Relaxed surfaces of ZnAlSbTe (Pmn21)

Miller indices refer to the conventional cell with roughly a = 4.4 Å, b = 8.7 Å, c = 6.2 Å. A slab's termination, or an adsorbate's site, needn't be the most stable one. Unless it was free, the lattice is the bulk crystal's, which may come from another functional.

A (010) slab (4 Al, 4 Sb, 4 Te and 4 Zn atoms), relaxed in r2SCAN:
16
Lattice="4.3492 0 0 0 6.1414 0 0 0 29.5558" pbc="T T F"
Te 0 1.444 7.005
Zn 2.175 2.727 7.733
Al 0 0.109 9.306
Sb 2.175 4.726 9.353
Sb 0 1.631 11.508
Al 2.175 3.166 11.514
Zn 0 0.06 13.59
Te 2.175 4.638 13.74
Te 0 1.567 15.815
Zn 2.175 3.131 15.966
Al 0 0.095 18.042
Sb 2.175 4.701 18.048
Sb 0 1.655 20.203
Al 2.175 3.18 20.25
Zn 0 5.798 21.823
Te 2.175 4.514 22.55
